Relaxed structures: Cmce BaB2Se6(001) on P4mm BaTiO3(110)

1 cell of BaB2Se6(001) on 2 of BaTiO3(110), with [1-10] along [1-11]; the film is strained by +4.9% and −0.3% in the plane and −0.7% along its normal. The learned potential PET-MAD placed the film on the substrate, for up to three pairs of terminations. DFT then relaxed up to 6 Å on each side of the interface, with the rest of the substrate held and the rest of the film rigid, and the same atoms of each slab alone.

The interface (8 B, 18 Ba, 42 O, 24 Se and 14 Ti atoms), relaxed in r2SCAN+rVV10:
106
Lattice="4.0379 5.6231 0 -4.0379 5.6231 0 0 0 53.76" pbc="T T F"
O -2.065 7.019 7.381
O 1.973 7.019 7.381
Ba -0.002 5.618 8.402
Ba -0.002 11.241 8.402
O -0.074 2.929 8.564
Ti -1.979 8.215 8.645
Ti 2.059 8.215 8.645
O -0.074 8.552 8.564
O -2.082 4.353 9.888
O 1.956 4.353 9.888
O -2.053 7.079 10.052
O 1.985 7.079 10.052
Ba 0.016 2.79 11.401
Ti -1.935 5.542 11.358
Ti 2.103 5.542 11.358
O -0.091 5.612 11.356
O 3.947 5.612 11.356
Ba 0.016 8.413 11.401
O -2.063 4.217 12.784
O 1.974 4.217 12.784
O -2.064 7.029 12.784
O 1.974 7.029 12.784
Ti -1.951 2.812 14.189
O -0.085 2.812 14.189
Ba -4.025 5.623 14.189
Ba 0.013 5.623 14.189
Ti -1.951 8.435 14.189
O -0.085 8.435 14.189
O -2.063 4.217 15.595
O 1.974 4.217 15.595
O -2.064 7.029 15.595
O 1.974 7.029 15.595
Ba 0.013 2.812 17.001
Ti -1.951 5.623 17.001
O -0.085 5.623 17.001
Ti 2.087 5.623 17.001
O 3.953 5.623 17.001
Ba 0.013 8.435 17.001
O -2.063 4.217 18.407
O 1.974 4.217 18.407
O -2.064 7.029 18.407
O 1.974 7.029 18.407
Ti -1.951 2.812 19.813
O -0.085 2.812 19.813
Ba -4.025 5.623 19.813
Ba 0.013 5.623 19.813
Ti -1.951 8.435 19.813
O -0.085 8.435 19.813
O -2.064 4.185 21.236
O 1.97 4.232 21.217
O 1.972 7.008 21.194
O -2.065 7.07 21.237
Ti 2.105 5.638 22.541
Ba 0.016 2.81 22.607
O 3.938 5.623 22.623
Ba 0.008 8.429 22.605
Ti -1.942 5.604 22.736
O -0.09 5.618 22.656
O 1.968 7.02 23.93
O 1.982 4.27 24.034
O -2.09 4.289 24.088
O -2.083 6.949 24.156
O -0.074 2.79 25.324
Ti 2.066 2.971 25.33
Ti 2.072 8.225 25.338
O -0.075 8.424 25.354
Ba 0.05 5.59 25.563
Ba 3.995 5.576 25.58
O 1.984 7.04 26.603
O 1.924 3.948 26.81
Se -1.678 4.132 28.149
Se 0.211 7.147 28.635
Se 0.289 0.874 28.701
Ba 1.722 4.033 29.349
B 1.606 8.373 29.52
B -2.361 5.397 29.683
Se -0.912 1.845 30.518
Se -0.884 6.424 30.628
Se 0.814 9.641 30.961
Se 0.868 4.017 33.3
Se 3.084 6.351 33.779
Se -0.94 7.266 33.771
B 1.622 2.702 34.722
Ba -2.422 4 34.732
B 1.621 5.298 34.747
Se 0.164 1.635 35.682
Se 0.154 6.369 35.697
Se 2.373 3.982 36.173
Se -1.677 3.985 38.402
Se 0.153 0.747 38.886
Se 0.163 7.254 38.898
Ba 1.603 3.988 39.842
B -2.419 5.298 39.836
B 1.62 8.326 39.857
Se -0.934 1.658 40.809
Se -0.952 6.345 40.805
Se 0.858 9.639 41.279
Se 1.103 4.024 43.474
Se 3.144 6.545 44.072
Se -0.896 7.133 44.069
Ba -2.285 4.029 44.676
B 1.768 2.733 44.974
B 1.769 5.319 44.971
Se 0.213 1.857 45.978
Se 0.216 6.198 45.973
Se 2.625 4.026 46.325

The strained slab of Cmce BaB2Se6(001) alone (8 B, 4 Ba and 24 Se atoms), relaxed in r2SCAN+rVV10:
36
Lattice="4.0379 5.6231 0 -4.0379 5.6231 0 0 0 32" pbc="T T F"
Se -1.327 4.036 6.995
Se 0.308 0.617 7.331
Se 0.307 7.456 7.329
B -2.192 5.327 8.341
B 1.844 8.368 8.341
Ba 1.84 4.038 8.607
Se -0.805 1.534 9.242
Se -0.804 6.539 9.242
Se 1.132 9.659 9.825
Se 0.958 4.034 12.01
Se 3.174 6.367 12.489
Se -0.85 7.283 12.481
B 1.713 2.719 13.432
Ba -2.331 4.017 13.442
B 1.712 5.315 13.457
Se 0.254 1.652 14.393
Se 0.244 6.386 14.407
Se 2.463 3.999 14.883
Se -1.587 4.002 17.112
Se 0.243 0.764 17.596
Se 0.253 7.271 17.608
B -2.329 5.315 18.546
Ba 1.694 4.005 18.552
B 1.71 8.343 18.567
Se -0.844 1.675 19.519
Se -0.862 6.362 19.515
Se 0.948 9.655 19.989
Se 1.194 4.041 22.184
Se 3.234 6.561 22.782
Se -0.806 7.15 22.779
Ba -2.195 4.046 23.386
B 1.858 2.75 23.684
B 1.859 5.336 23.681
Se 0.303 1.874 24.688
Se 0.307 6.215 24.683
Se 2.715 4.043 25.035
